Relaxed crystal structures

BaCrF6 (R-3m), relaxed in HSE06:
{"group": "R-3m", "cell": {"a": 7.414, "c": 7.154}, "sites": [["Ba", "3a", 0, 0, 0], ["Cr", "3b", 0, 0, 0.5], ["F", "18h", 0.1135, 0.8865, 0.6518]]}
